Relaxed structures: ZrTl6

Superlattices of ZrTl6 and ZrCd6 were built with (111) interfaces. Each has n planes of Tl and then n of Cd, and n was varied. Each stands free: its atoms and lattice relaxed, so the two kinds of layer share one in-plane lattice. The two pure crystals are given unstrained, in the same structure.

ZrTl3Cd3 (R-3m), 1 + 1 superlattice, relaxed in PBEsol:
{"group": "R-3m", "cell": {"a": 6.181, "c": 15.594}, "sites": [["Cd", "9d", 0, 0.5, 0.5], ["Tl", "9e", 0, 0.5, 0], ["Zr", "3a", 0, 0, 0]]}

ZrTl3Cd3 (R-3m), 1 + 1 superlattice, relaxed in HSE06:
{"group": "R-3m", "cell": {"a": 6.236, "c": 15.91}, "sites": [["Cd", "9d", 0, 0.5, 0.5], ["Tl", "9e", 0, 0.5, 0], ["Zr", "3a", 0, 0, 0]]}

ZrTl3Cd3 (R3m), 2 + 2 superlattice, relaxed in PBEsol:
{"group": "R3m", "cell": {"a": 6.262, "c": 30.5}, "sites": [["Cd", "9b", 0, 0.5, 0.5037], ["Cd", "9b", 0.168, 0.336, 0.5801], ["Tl", "9b", 0.0011, 0.5005, 0.996], ["Tl", "9b", 0.0021, 0.5011, 0.7532], ["Zr", "3a", 0, 0, 0.0025], ["Zr", "3a", 0, 0, 0.4986]]}

ZrTl3Cd3 (R3m), 2 + 2 superlattice, relaxed in HSE06:
{"group": "R3m", "cell": {"a": 6.346, "c": 30.874}, "sites": [["Cd", "9b", 0.0013, 0.5007, 0.5031], ["Cd", "9b", 0.1675, 0.335, 0.5801], ["Tl", "9b", 0.0009, 0.5005, 0.9965], ["Tl", "9b", 0.0017, 0.5009, 0.7532], ["Zr", "3a", 0, 0, 0.0033], ["Zr", "3a", 0, 0, 0.498]]}

ZrCd6 (Fm-3m), relaxed in PBEsol:
{"group": "Fm-3m", "cell": {"a": 8.653}, "sites": [["Cd", "24d", 0, 0.25, 0.25], ["Zr", "4a", 0, 0, 0]]}

ZrCd6 (Fm-3m), relaxed in HSE06:
{"group": "Fm-3m", "cell": {"a": 8.809}, "sites": [["Cd", "24d", 0, 0.25, 0.25], ["Zr", "4a", 0, 0, 0]]}
